Relaxed structures from a DFT study of interstitial Ti in B4C (Cm)

They can include metastable forms and reference structures, such as a clean host or a free molecule. Learned potentials proposed many of the starting structures, and made any amorphous part.

A periodic cell (B96C24Ti, charge +1, net moment 1 μB), relaxed in DD-RSH-CAM:
121
Lattice="-4.8622 0 8.8409 -8.7521 -5.594 -0.0004 8.7521 -5.594 0.0004" pbc="T T T"
B -0.003 -0.003 0.01
B 0.867 -9.753 0.529
B -3.51 -6.955 0.52
B 0.886 -7.035 0.466
B -3.505 -4.234 0.517
B 0.882 -4.153 0.467
B 0.87 -1.437 0.527
B 5.259 -6.967 0.559
B 5.264 -4.223 0.557
B -2.005 -7.492 1.32
B -6.374 -6.499 1.349
B -0.576 -6.532 1.299
B 2.383 -6.507 1.29
B -6.375 -4.696 1.348
B -0.577 -4.657 1.297
B 2.383 -4.685 1.288
B -2.004 -3.698 1.322
B -0.575 -10.277 1.438
B -1.989 -9.281 1.358
B -4.949 -7.491 1.425
B 3.809 -7.489 1.425
B -4.948 -3.699 1.427
B 3.812 -3.7 1.429
B -1.99 -1.911 1.355
B -0.573 -0.911 1.442
B 0.933 -7.005 2.218
B 0.93 -4.183 2.219
B -3.414 -9.8 2.287
B 0.94 -9.759 2.276
B -3.443 -6.966 2.264
B -3.441 -4.222 2.262
B -3.417 -1.388 2.289
B 0.941 -1.43 2.274
B -0.226 -5.593 2.662
B 1.914 -5.592 2.673
B -2.548 -8.369 2.806
B -6.951 -5.594 2.798
B -2.548 -2.817 2.805
B -4.351 -8.39 2.904
B -8.735 -5.596 2.914
B -4.353 -2.801 2.903
C 1.066 -8.361 3.087
C -3.423 -5.593 3.06
C 5.518 -5.594 3.088
C 1.063 -2.828 3.089
B -4.753 -5.591 3.538
B 4.177 -5.593 3.527
B -0.282 -8.41 3.567
B -0.286 -2.775 3.566
C -1.025 -5.593 3.966
C 2.853 -5.595 4.043
C -1.602 -8.385 4.101
C -6.049 -5.594 4.114
C -1.606 -2.801 4.102
C -5.08 -8.384 4.389
B 1.933 -8.385 4.42
B -11.153 -5.597 4.424
C -9.438 -5.593 4.408
B -2.527 -5.596 4.351
C -5.08 -2.8 4.39
B 1.933 -2.807 4.421
Ti 0.865 -5.607 4.597
B -5.943 -6.961 4.947
B -1.436 -6.963 4.904
B 2.875 -6.971 4.948
B -5.94 -4.227 4.944
B -1.443 -4.223 4.909
B 2.881 -4.216 4.946
B -1.548 -9.747 4.955
B -1.544 -1.442 4.954
B -4.394 -9.286 5.773
B -4.411 -7.49 5.754
B -8.794 -6.496 5.774
B -2.988 -6.494 5.836
B -8.795 -4.694 5.772
B -2.989 -4.693 5.833
B -4.411 -3.701 5.754
B -4.395 -1.903 5.773
B -2.984 -10.281 5.854
B -7.371 -7.487 5.858
B 1.419 -7.497 5.945
B -7.37 -3.699 5.859
B 1.417 -3.688 5.948
B -2.983 -0.904 5.857
B -0.036 -6.558 6.101
B -0.037 -4.623 6.093
B -5.811 -9.812 6.712
B -1.477 -9.768 6.7
B -5.85 -6.97 6.683
B -1.5 -7.016 6.73
B -5.85 -4.215 6.68
B -1.498 -4.167 6.732
B -5.813 -1.374 6.716
B -1.475 -1.419 6.698
B -4.956 -8.383 7.209
B -9.354 -5.592 7.218
B -4.957 -2.803 7.207
B -11.155 -5.595 7.335
B -2.444 -5.593 7.317
B -6.744 -8.386 7.355
B -0.671 -5.591 7.385
B -6.745 -2.803 7.355
C -1.349 -8.405 7.527
C -5.738 -5.593 7.472
C 3.011 -5.592 7.532
C -1.354 -2.778 7.53
B -2.689 -8.419 7.992
B -7.074 -5.593 7.989
B 1.665 -5.594 8.043
B -2.694 -2.768 7.992
C -4.027 -8.407 8.491
C -8.411 -5.595 8.505
C -4.031 -2.782 8.492
C 0.338 -5.595 8.599
C -7.503 -8.392 8.823
C -11.887 -5.593 8.824
B -4.85 -5.597 8.761
C -3.154 -5.592 8.768
B -9.228 -2.799 8.836
C -7.504 -2.793 8.824
B -0.476 -2.801 8.837
